Relaxed structures from a DFT study of a free-standing (010) film of 4 cation layers cut from polar orthorhombic (Pca21) ZrO2; polar axis c, with 2 H2O taken up on each face per 27 Å² cell

They can include metastable forms, forms that only their symmetry keeps from distorting, and reference structures, such as a clean host or a free molecule. Many lattices were held, and may come from another functional. Learned potentials proposed many of the starting structures, and made any amorphous part.

A film (8 H, 20 O and 8 Zr atoms), relaxed in r2SCAN+rVV10:
36
Lattice="5.0847 0 0 0 5.2732 0 0 0 25.5" pbc="T T F"
H 4.82 3.664 7.007
H 2.279 4.257 7.006
O 3.955 3.285 7.25
O 1.413 4.634 7.249
H 4.157 0.457 7.278
H 1.612 2.194 7.28
O 4.291 0.632 8.214
O 1.748 2.014 8.215
Zr 1.179 0.146 9.077
Zr 3.721 2.5 9.078
O 5.024 3.884 10.014
O 2.482 4.035 10.014
O 2.459 1.287 10.452
O 5.001 1.358 10.452
Zr 1.213 2.802 11.398
Zr 3.756 5.116 11.398
O 3.122 3.303 12.347
O 0.58 4.615 12.348
O 3.122 0.667 13.152
O 0.58 1.979 13.152
Zr 1.213 0.166 14.102
Zr 3.756 2.48 14.102
O 2.459 3.924 15.048
O 5.001 3.995 15.048
O 5.024 1.248 15.486
O 2.482 1.399 15.486
Zr 1.179 2.783 16.423
Zr 3.721 5.137 16.422
O 4.291 3.269 17.286
O 1.748 4.651 17.284
H 4.157 3.094 18.222
H 1.611 4.832 18.219
O 3.955 0.649 18.25
O 1.414 1.998 18.251
H 4.821 1.027 18.494
H 2.28 1.621 18.494

A film (8 H, 20 O and 8 Zr atoms), relaxed in r2SCAN+rVV10:
36
Lattice="5.0847 0 0 0 5.2732 0 0 0 25.5" pbc="T T F"
H 4.828 3.657 7.001
H 2.286 4.251 7.001
O 3.962 3.279 7.244
O 1.42 4.628 7.244
H 4.164 0.451 7.272
H 1.621 2.185 7.273
O 4.298 0.627 8.208
O 1.756 2.009 8.209
Zr 1.186 0.141 9.072
Zr 3.728 2.494 9.072
O 5.032 3.877 10.011
O 2.49 4.031 10.011
O 2.465 1.284 10.445
O 5.008 1.351 10.445
Zr 1.218 2.796 11.394
Zr 3.761 5.113 11.394
O 3.115 3.308 12.356
O 0.573 4.601 12.356
O 3.116 0.672 13.137
O 0.574 1.963 13.137
Zr 1.225 0.158 14.101
Zr 3.767 2.478 14.101
O 5.031 3.906 15.068
O 2.488 4.002 15.068
O 5.041 1.266 15.479
O 2.499 1.369 15.48
Zr 1.218 2.771 16.436
Zr 3.76 5.137 16.436
O 3.173 3.282 17.32
O 0.631 4.627 17.32
O 3.514 0.66 18.255
O 0.971 1.975 18.256
H 3.299 3.124 18.26
H 0.757 4.786 18.259
H 2.645 1.03 18.499
H 0.102 1.606 18.499

A film (8 H, 20 O and 8 Zr atoms), relaxed in r2SCAN+rVV10:
36
Lattice="5.0847 0 0 0 5.2732 0 0 0 25.7" pbc="T T F"
H 4.831 3.659 7.006
H 2.289 4.25 7.006
O 3.964 3.283 7.249
O 1.422 4.625 7.249
H 4.169 0.455 7.271
H 1.626 2.183 7.272
O 4.302 0.628 8.208
O 1.76 2.008 8.208
Zr 1.188 0.141 9.075
Zr 3.731 2.495 9.075
O 5.035 3.875 10.024
O 2.493 4.034 10.024
O 2.466 1.292 10.443
O 5.009 1.343 10.443
Zr 1.216 2.789 11.403
Zr 3.759 5.12 11.403
O 3.051 3.347 12.412
O 0.509 4.561 12.412
O 3.096 0.695 13.111
O 0.554 1.941 13.111
Zr 1.287 0.13 14.097
Zr 3.829 2.505 14.097
O 5.042 3.785 15.209
O 2.5 4.124 15.209
O 0.033 1.117 15.43
O 2.576 1.518 15.43
Zr 1.234 2.698 16.56
Zr 3.776 5.21 16.56
O 2.869 3.531 17.652
O 0.327 4.378 17.651
O 2.182 0.891 17.794
O 4.725 1.745 17.795
H 3.574 2.861 17.856
H 1.032 5.048 17.856
H 2.469 1.071 18.694
H 5.012 1.564 18.694

A film (8 H, 20 O and 8 Zr atoms), relaxed in r2SCAN+rVV10:
36
Lattice="5.0847 0 0 0 5.2732 0 0 0 25.7" pbc="T T F"
H 2.615 1.25 6.988
H 2.527 3.886 6.988
H 1.029 2.468 7.726
H 4.113 5.105 7.725
O 2.888 0.899 7.84
O 2.254 3.536 7.841
O 0.358 1.773 7.934
O 4.784 4.409 7.934
Zr 1.263 0.036 9.046
Zr 3.88 2.672 9.046
O 5.045 1.061 10.32
O 2.509 1.624 10.268
O 0.098 3.698 10.319
O 2.634 4.261 10.268
Zr 3.839 0 11.588
Zr 1.303 2.637 11.588
O 2.571 1.046 12.85
O 0.029 1.607 12.852
O 2.571 3.683 12.85
O 0.029 4.244 12.851
Zr 3.835 2.635 14.115
Zr 1.306 5.271 14.115
O 0.098 1.053 15.385
O 2.632 1.616 15.432
O 5.044 3.69 15.384
O 2.51 4.252 15.432
Zr 3.881 0.024 16.656
Zr 1.26 2.661 16.656
O 4.784 1.76 17.77
O 0.357 4.397 17.77
O 2.253 0.887 17.86
O 2.888 3.523 17.86
H 4.112 2.456 17.978
H 1.029 5.093 17.977
H 2.526 1.238 18.712
H 2.614 3.875 18.712
